Relaxed structures from a DFT study of the reaction O-Hf(NEt2)3* + O → O-Hf(NEt2)2(NEtCHMe)* + OH (hydrogen abstraction by a radical; following O-H* + Hf(NEt2)4 → O-Hf(NEt2)3* + HNEt2; the grafted Hf is bonded to one O and one OH of the surface) on α-cristobalite SiO2(101) with 4.9 single silanols per nm²

They can include metastable forms and reference structures, such as a clean host or a free molecule. Learned potentials proposed many of the starting structures, and made any amorphous part.

A slab (C12H44HfN3O64Si32, net moment 1 μB), relaxed in r2SCAN+rVV10 with the first 40 atoms held:
156
Lattice="12.8567 0 0 -2.0524 12.6918 0 0 0 27.5" pbc="T T F"
H 7.08 2.814 6
H 3.353 5.987 6
H -0.375 9.16 6
H 8.755 12.333 6
H 1.73 0.184 6.474
H 10.859 3.357 6.474
H 7.132 6.53 6.474
H 3.405 9.703 6.474
O 5.86 1.102 7.332
O 2.133 4.275 7.332
O 11.262 7.448 7.332
O 7.535 10.621 7.332
Si 6.589 2.542 7.355
Si 2.862 5.715 7.355
Si -0.866 8.888 7.355
Si 8.264 12.061 7.355
Si 2.254 0.294 7.843
O 9.266 0.518 7.774
Si 11.383 3.467 7.843
O 5.539 3.691 7.774
Si 7.656 6.64 7.843
O 1.812 6.864 7.774
Si 3.929 9.813 7.843
O 10.942 10.037 7.774
O 0 2.816 7.898
O 9.129 5.989 7.898
O 5.402 9.162 7.898
O 1.675 12.335 7.898
Si 5.232 0.017 8.345
O 2.383 1.84 8.29
Si 1.505 3.19 8.345
O 11.512 5.013 8.29
Si 10.634 6.363 8.345
O 7.785 8.186 8.29
Si 6.907 9.536 8.345
O 4.058 11.358 8.29
O 7.806 2.577 8.414
O 4.078 5.75 8.414
O 0.351 8.923 8.414
O 9.48 12.096 8.414
Si 1.651 8.063 8.85
Si 9.107 1.719 8.853
O 10.407 2.676 8.865
Si 5.379 4.893 8.853
O 6.68 5.85 8.863
O 2.952 9.021 8.863
Si 10.781 11.238 8.854
O -0.777 12.197 8.863
O 5.214 0.684 9.812
O 1.521 3.824 9.828
O 10.651 6.999 9.827
O 6.919 10.188 9.823
O 1.464 7.455 10.333
O 10.598 10.657 10.349
O 8.932 1.143 10.356
O 5.204 4.324 10.354
O 5.468 8.515 11.222
O 1.696 11.732 11.233
Si 4.534 0.452 11.256
O 0.056 2.18 11.263
Si 0.849 3.594 11.272
O 9.193 5.342 11.252
Si 9.979 6.76 11.267
Si 6.255 9.927 11.265
O 3.553 1.672 11.638
O -0.167 4.811 11.592
O 8.957 7.965 11.599
O 5.226 11.119 11.635
Si 9.402 1.357 11.893
Si 5.664 4.548 11.891
Si 1.935 7.707 11.862
Si 11.082 10.863 11.885
O 3.404 7.092 12.134
O -0.311 10.249 12.143
O 10.867 0.751 12.176
O 7.129 3.927 12.167
O 2.063 9.279 12.17
O 5.746 0.466 12.333
O 9.502 2.921 12.273
O 5.796 6.116 12.257
O -1.668 12.432 12.253
Si 12.422 1.122 12.396
O 1.992 3.622 12.412
Si 8.677 4.303 12.391
O 11.134 6.785 12.4
Si 4.948 7.483 12.367
O 7.414 9.953 12.393
Si 1.242 10.66 12.38
Si -0.387 5.935 12.74
Si 8.74 9.093 12.744
Si 4.994 12.296 12.71
O 8.335 0.567 12.829
Si 3.329 2.789 12.804
O 4.598 3.797 12.84
O 0.876 6.941 12.821
O 10.01 10.086 12.821
O 5.166 8.187 13.822
O 1.584 11.28 13.806
O -0.188 1.775 13.869
O 8.916 4.977 13.859
H 0.727 1.764 14.186
O 3.016 2.137 14.239
H 9.83 4.953 14.176
O -0.722 5.222 14.167
H 6.067 8.168 14.172
O 8.395 8.383 14.17
O 4.605 11.651 14.181
H 6.132 1.61 14.269
H 8.777 7.515 14.337
H -0.289 4.382 14.355
H 4.917 10.758 14.385
H 2.629 8.411 14.666
H 3.729 1.694 14.814
H -1.034 10.384 15.029
H 1.963 0.014 15.205
H 10.576 11.629 15.204
C 6.011 1.879 15.319
H 5.697 2.933 15.303
H 8.099 2.379 15.456
Hf 2.477 11.713 15.531
C 2.313 8.358 15.718
C -1.45 11.132 15.708
H 1.347 8.88 15.782
N 4.913 1.075 15.885
H 2.134 7.308 15.949
H 6.362 10.66 15.931
H 7.726 0.755 16.038
C 7.366 1.786 16.009
C -0.383 12.146 16.101
N 3.606 10.288 16.541
C 3.333 8.946 16.617
H 11.002 10.611 16.578
N 0.825 11.556 16.68
H 1.237 0.2 16.784
H 6.103 9.156 16.825
C 6.09 10.244 16.904
H 7.333 2.173 17.028
H 3.287 1.51 17.141
C 4.367 1.679 17.12
H 4.514 2.766 17.068
H 3.963 8.319 17.238
C 4.726 10.744 17.371
H 4.73 11.839 17.383
H 6.868 10.541 17.61
H 0.007 9.893 17.693
C 0.599 10.797 17.903
H 1.571 10.442 18.255
C 4.955 1.148 18.423
H 4.555 10.425 18.408
H 4.772 0.074 18.515
H 6.03 1.315 18.488
H -1.121 11.836 18.752
C -0.092 11.582 19.013
H 0.44 12.511 19.229
H 4.485 1.638 19.279
H -0.125 10.986 19.927

A slab (C12H44HfN3O64Si32, net moment 1 μB), relaxed in r2SCAN+rVV10 with the first 40 atoms held:
156
Lattice="12.8567 0 0 -2.0524 12.6918 0 0 0 27.5" pbc="T T F"
H 7.08 2.814 6
H 3.353 5.987 6
H -0.375 9.16 6
H 8.755 12.333 6
H 1.73 0.184 6.474
H 10.859 3.357 6.474
H 7.132 6.53 6.474
H 3.405 9.703 6.474
O 5.86 1.102 7.332
O 2.133 4.275 7.332
O 11.262 7.448 7.332
O 7.535 10.621 7.332
Si 6.589 2.542 7.355
Si 2.862 5.715 7.355
Si -0.866 8.888 7.355
Si 8.264 12.061 7.355
Si 2.254 0.294 7.843
O 9.266 0.518 7.774
Si 11.383 3.467 7.843
O 5.539 3.691 7.774
Si 7.656 6.64 7.843
O 1.812 6.864 7.774
Si 3.929 9.813 7.843
O 10.942 10.037 7.774
O 0 2.816 7.898
O 9.129 5.989 7.898
O 5.402 9.162 7.898
O 1.675 12.335 7.898
Si 5.232 0.017 8.345
O 2.383 1.84 8.29
Si 1.505 3.19 8.345
O 11.512 5.013 8.29
Si 10.634 6.363 8.345
O 7.785 8.186 8.29
Si 6.907 9.536 8.345
O 4.058 11.358 8.29
O 7.806 2.577 8.414
O 4.078 5.75 8.414
O 0.351 8.923 8.414
O 9.48 12.096 8.414
Si 9.107 1.719 8.853
O 10.407 2.677 8.865
Si 5.379 4.893 8.853
O 6.68 5.85 8.863
Si 1.651 8.063 8.851
O 2.952 9.021 8.863
Si 10.782 11.238 8.853
O -0.777 12.197 8.863
O 5.216 0.682 9.813
O 1.519 3.827 9.826
O 10.65 7.002 9.826
O 6.917 10.188 9.823
O 1.465 7.455 10.335
O 10.599 10.658 10.349
O 8.934 1.144 10.357
O 5.204 4.323 10.354
O 5.455 8.528 11.225
O 1.688 11.742 11.238
Si 4.53 0.459 11.256
O 0.048 2.19 11.264
Si 0.844 3.603 11.269
O 9.184 5.353 11.253
Si 9.973 6.768 11.265
Si 6.249 9.936 11.264
O 3.553 1.685 11.628
O -0.17 4.824 11.584
O 8.955 7.977 11.592
O 5.226 11.134 11.629
Si 9.4 1.365 11.894
Si 5.66 4.554 11.892
Si 1.931 7.713 11.865
Si 11.077 10.87 11.885
O 3.399 7.1 12.147
O 10.863 0.76 12.186
O 7.124 3.935 12.176
O 5.792 6.124 12.247
O 2.056 9.286 12.166
O -0.317 10.257 12.15
O -1.673 12.441 12.247
O 5.738 0.473 12.338
O 9.499 2.931 12.265
Si 12.42 1.13 12.398
O 1.987 3.633 12.408
Si 8.674 4.311 12.392
O 11.128 6.793 12.399
Si 4.944 7.491 12.37
O 7.407 9.959 12.393
Si 1.237 10.668 12.384
Si -0.393 5.942 12.736
Si 8.735 9.1 12.74
Si 4.99 12.306 12.71
O 8.329 0.58 12.831
Si 3.324 2.798 12.797
O 4.593 3.806 12.841
O 0.869 6.949 12.824
O 10.003 10.095 12.821
O 5.173 8.187 13.826
O 1.584 11.283 13.81
O -0.181 1.782 13.87
O 8.921 4.981 13.86
H 0.738 1.776 14.178
O 3.004 2.138 14.227
H 9.838 4.96 14.17
O -0.733 5.22 14.158
H 6.077 8.166 14.168
O 8.391 8.385 14.164
O 4.602 11.658 14.18
H 6.124 1.618 14.286
H -0.297 4.383 14.348
H 8.779 7.52 14.332
H 4.947 10.783 14.404
H 2.601 8.662 14.657
H 3.715 1.692 14.802
H -1.023 10.355 15.026
H 10.578 11.589 15.206
H -0.098 12.684 15.216
C 5.995 1.882 15.336
H 5.688 2.937 15.324
H 8.089 2.358 15.489
Hf 2.475 11.717 15.54
C 2.409 8.384 15.703
C -1.445 11.095 15.709
H 2.419 7.295 15.751
N 4.887 1.083 15.887
H 1.385 8.717 15.932
C 7.345 1.773 16.037
H 7.692 0.738 16.068
H 6.373 10.845 16.055
C -0.387 12.116 16.109
C 3.423 8.979 16.605
N 3.631 10.333 16.575
H 11.01 10.567 16.576
N 0.825 11.533 16.686
H 1.227 0.163 16.796
H 6.163 9.309 16.908
H 4.422 2.787 17.024
C 6.099 10.393 17.012
H 3.229 1.501 17.106
C 4.305 1.698 17.1
H 7.309 2.16 17.056
H 4.006 8.372 17.287
C 4.702 10.819 17.451
H 4.656 11.912 17.489
H 0.015 9.861 17.69
H 6.845 10.709 17.743
C 0.603 10.766 17.905
H 1.577 10.415 18.255
C 4.882 1.214 18.426
H 4.723 0.139 18.541
H 5.95 1.412 18.51
H 4.515 10.466 18.475
H -1.123 11.79 18.763
C -0.092 11.541 19.02
H 0.435 12.472 19.239
H 4.38 1.713 19.26
H -0.117 10.941 19.932

A slab (C12H44HfN3O64Si32, net moment 1 μB), relaxed in r2SCAN+rVV10 with the first 40 atoms held:
156
Lattice="12.8567 0 0 -2.0524 12.6918 0 0 0 27.5" pbc="T T F"
H 7.08 2.814 6
H 3.353 5.987 6
H -0.375 9.16 6
H 8.755 12.333 6
H 1.73 0.184 6.474
H 10.859 3.357 6.474
H 7.132 6.53 6.474
H 3.405 9.703 6.474
O 5.86 1.102 7.332
O 2.133 4.275 7.332
O 11.262 7.448 7.332
O 7.535 10.621 7.332
Si 6.589 2.542 7.355
Si 2.862 5.715 7.355
Si -0.866 8.888 7.355
Si 8.264 12.061 7.355
Si 2.254 0.294 7.843
O 9.266 0.518 7.774
Si 11.383 3.467 7.843
O 5.539 3.691 7.774
Si 7.656 6.64 7.843
O 1.812 6.864 7.774
Si 3.929 9.813 7.843
O 10.942 10.037 7.774
O 0 2.816 7.898
O 9.129 5.989 7.898
O 5.402 9.162 7.898
O 1.675 12.335 7.898
Si 5.232 0.017 8.345
O 2.383 1.84 8.29
Si 1.505 3.19 8.345
O 11.512 5.013 8.29
Si 10.634 6.363 8.345
O 7.785 8.186 8.29
Si 6.907 9.536 8.345
O 4.058 11.358 8.29
O 7.806 2.577 8.414
O 4.078 5.75 8.414
O 0.351 8.923 8.414
O 9.48 12.096 8.414
Si 9.107 1.719 8.853
O 10.407 2.676 8.865
Si 5.379 4.893 8.853
O 6.68 5.85 8.863
Si 1.651 8.064 8.851
O 2.952 9.021 8.863
Si 10.781 11.237 8.853
O -0.777 12.196 8.863
O 5.213 0.681 9.813
O 1.524 3.825 9.827
O 10.65 6.999 9.827
O 6.92 10.189 9.822
O 1.466 7.464 10.338
O 10.594 10.653 10.347
O 8.932 1.143 10.356
O 5.203 4.322 10.354
O 5.468 8.517 11.22
O 1.697 11.733 11.246
Si 4.534 0.453 11.258
O 0.052 2.185 11.258
Si 0.849 3.596 11.271
O 9.191 5.345 11.255
Si 9.978 6.762 11.269
Si 6.255 9.929 11.263
O 3.555 1.675 11.635
O -0.164 4.816 11.588
O 8.958 7.969 11.601
O 5.225 11.122 11.629
Si 9.402 1.358 11.892
Si 5.663 4.548 11.891
Si 1.935 7.714 11.869
Si 11.078 10.865 11.881
O 3.405 7.1 12.141
O -0.315 10.247 12.136
O 10.867 0.752 12.175
O 7.127 3.926 12.168
O 2.061 9.285 12.188
O -1.667 12.435 12.237
O 5.747 0.468 12.334
O 9.501 2.922 12.272
O 5.796 6.117 12.252
Si 12.423 1.123 12.39
O 1.989 3.62 12.414
Si 8.676 4.304 12.392
O 11.134 6.786 12.401
Si 4.951 7.485 12.368
O 7.412 9.956 12.392
Si 1.234 10.663 12.39
Si -0.386 5.937 12.739
Si 8.739 9.098 12.744
Si 4.995 12.297 12.707
O 8.337 0.566 12.829
Si 3.329 2.789 12.803
O 4.597 3.8 12.84
O 0.876 6.943 12.824
O 10.008 10.092 12.822
O 5.178 8.188 13.822
O 1.55 11.286 13.824
O -0.182 1.773 13.863
O 8.915 4.973 13.861
H 0.734 1.755 14.178
O 3.02 2.132 14.237
H 9.828 4.949 14.179
O -0.723 5.218 14.163
H 6.082 8.17 14.164
O 8.39 8.389 14.17
O 4.603 11.644 14.174
H 6.121 1.611 14.259
H 8.783 7.528 14.347
H -0.285 4.382 14.353
H 4.924 10.755 14.38
H 2.689 8.306 14.676
H 3.731 1.68 14.802
H -0.838 10.65 14.787
H 10.671 11.723 15.187
C 6.019 1.86 15.315
H 5.709 2.915 15.324
H 8.114 2.338 15.41
Hf 2.492 11.688 15.529
H 1.926 0.229 15.565
C -1.34 11.169 15.604
C 2.317 8.337 15.71
H 1.384 8.917 15.694
N 4.924 1.052 15.884
H 6.389 10.6 15.897
H 7.739 0.715 15.99
C 7.388 1.749 15.977
H 2.061 7.316 15.994
H 11.125 10.416 16.286
C -0.366 12.127 16.285
N 3.631 10.255 16.519
C 3.322 8.923 16.628
N 0.887 11.525 16.748
H 6.114 9.102 16.797
C 6.114 10.19 16.873
H 7.383 2.129 16.999
H 4.445 2.755 17.019
H 3.294 1.436 17.149
C 4.363 1.663 17.107
H -0.859 12.632 17.13
H 3.957 8.29 17.238
C 4.757 10.706 17.341
H 4.771 11.802 17.347
H 6.897 10.481 17.575
H 0.029 9.059 17.684
C 0.852 11.022 18.113
H -1.162 10.203 18.323
C 4.995 1.211 18.42
C -0.123 9.879 18.388
H 4.587 10.395 18.382
H 1.859 10.679 18.365
H 4.9 0.13 18.541
H 6.053 1.466 18.479
H 0.617 11.851 18.801
H 4.488 1.684 19.265
H 0.04 9.496 19.398
